Relaxed structures: Pnma TiSi(210) on Fm-3m CaO(100)

1 cell of TiSi(210) on 4 of CaO(100), with [001] along [001]; the film is strained by −1.6% and −3.9% in the plane and +1.3% along its normal. The learned potential PET-MAD placed the film on the substrate, for up to three pairs of terminations. DFT then relaxed up to 6 Å on each side of the interface, with the rest of the substrate held and the rest of the film rigid, and the same atoms of each slab alone.

The interface (32 Ca, 32 O, 20 Si and 20 Ti atoms), relaxed in r2SCAN+rVV10:
104
Lattice="3.3892 3.3892 0 -6.7783 6.7783 0 0 0 43.2" pbc="T T F"
O -0.001 3.386 6.639
Ca -1.694 5.081 6.608
Ca 1.696 5.081 6.608
O -3.39 6.775 6.639
O -0.001 6.775 6.639
Ca -5.083 8.47 6.608
Ca -1.694 8.47 6.608
O -3.39 10.165 6.639
O 1.694 1.694 8.984
Ca -3.388 3.388 8.974
Ca 0.001 3.388 8.974
O -1.695 5.084 8.984
O 1.694 5.084 8.984
Ca -6.778 6.777 8.974
Ca -3.389 6.777 8.974
O -1.695 8.473 8.984
O 0 0 11.366
Ca -1.695 1.695 11.366
Ca 1.695 1.695 11.366
O -3.389 3.389 11.366
O 0 3.389 11.366
Ca -5.084 5.084 11.366
Ca -1.695 5.084 11.366
O -3.389 6.778 11.366
Ca 0 0 13.762
O -1.695 1.695 13.762
O 1.695 1.695 13.762
Ca -3.389 3.389 13.762
Ca 0 3.389 13.762
O -5.084 5.084 13.762
O -1.695 5.084 13.762
Ca -3.389 6.778 13.762
O 0 0 16.159
Ca -1.695 1.695 16.159
Ca 1.695 1.695 16.159
O -3.389 3.389 16.159
O 0 3.389 16.159
Ca -5.084 5.084 16.159
Ca -1.695 5.084 16.159
O -3.389 6.778 16.159
Ca 0 0 18.555
O -1.695 1.695 18.555
O 1.695 1.695 18.555
Ca -3.389 3.389 18.555
Ca 0 3.389 18.555
O -5.084 5.084 18.555
O -1.695 5.084 18.555
Ca -3.389 6.778 18.555
Ca -1.674 1.719 20.924
Ca 1.695 1.695 20.939
O -3.387 3.396 20.93
O 3.383 3.387 20.93
Ca -1.694 5.084 20.939
Ca -1.718 8.453 20.924
O 0.025 3.413 20.959
O -3.413 6.754 20.959
O -1.662 5.111 23.138
O -5.111 8.441 23.138
Ca 0.013 0.019 23.329
Ca -0.018 6.765 23.329
Ca 0.081 3.464 23.453
Ca -3.464 6.698 23.453
O -1.591 1.828 23.721
O -1.827 8.37 23.721
Ti -1.429 2.032 25.788
Ti -2.031 8.209 25.788
Si 2.886 3.072 26.046
Si -3.071 3.894 26.046
Si 0.613 3.336 26.549
Si -3.334 6.166 26.549
Ti -1 5.247 26.69
Ti -5.245 7.78 26.689
Si 1.045 5.018 28.311
Si -5.017 5.735 28.311
Ti 2.746 3.178 28.549
Ti -3.176 4.035 28.55
Ti -0.285 2.856 29.045
Ti -2.854 7.065 29.044
Si -1.116 5.238 29.214
Si -5.236 7.896 29.214
Si -0.117 0.81 30.836
Si -0.81 6.897 30.836
Ti 0.914 5.067 30.956
Ti -5.058 5.869 30.957
Ti 2.053 2.143 31.499
Ti -2.145 4.726 31.499
Si -0.311 3.008 31.636
Si -3.005 7.098 31.634
Si -1.978 2.643 33.241
Si -2.64 8.76 33.242
Ti -0.124 0.957 33.412
Ti -0.956 6.905 33.413
Ti 0.198 3.982 33.98
Ti -3.98 6.582 33.98
Si 1.96 2.193 34.051
Si -2.19 4.822 34.051
Ti -1.956 2.76 35.754
Ti -2.758 8.738 35.753
Si 2.24 3.761 35.883
Si -3.758 4.543 35.88
Ti 0.955 1.593 36.245
Ti -1.588 5.827 36.244
Si 0.069 4.008 36.697
Si -4.005 6.714 36.695

The strained slab of Pnma TiSi(210) alone (20 Si and 20 Ti atoms), relaxed in r2SCAN+rVV10:
40
Lattice="3.3892 3.3892 0 -6.7783 6.7783 0 0 0 24" pbc="T T F"
Si 2.931 3.19 6.532
Si -3.187 3.851 6.532
Ti -1.352 2.209 6.956
Ti -2.206 8.134 6.956
Si 0.745 3.424 7.309
Si -3.42 6.037 7.309
Ti -1.031 5.221 7.465
Ti -5.218 7.813 7.465
Si 1.015 4.996 9.148
Si -4.993 5.767 9.148
Ti 2.778 3.205 9.247
Ti -3.202 4.004 9.248
Ti -0.292 2.845 9.796
Ti -2.842 7.074 9.795
Si -1.153 5.215 9.985
Si -5.213 7.934 9.985
Si -0.112 0.806 11.586
Si -0.805 6.893 11.586
Ti 0.921 5.06 11.726
Ti -5.051 5.862 11.728
Ti 2.06 2.136 12.269
Ti -2.138 4.719 12.269
Si -0.304 3.002 12.406
Si -2.997 7.092 12.405
Si -1.971 2.636 14.011
Si -2.633 8.754 14.012
Ti -0.117 0.95 14.182
Ti -0.948 6.899 14.183
Si 1.967 2.187 14.822
Ti 0.205 3.976 14.75
Si -2.183 4.816 14.821
Ti -3.972 6.576 14.75
Ti -1.949 2.753 16.524
Ti -2.751 8.732 16.523
Si 2.247 3.755 16.653
Si -3.75 4.536 16.651
Ti 0.962 1.586 17.015
Ti -1.581 5.82 17.015
Si 0.077 4.002 17.467
Si -3.997 6.708 17.466
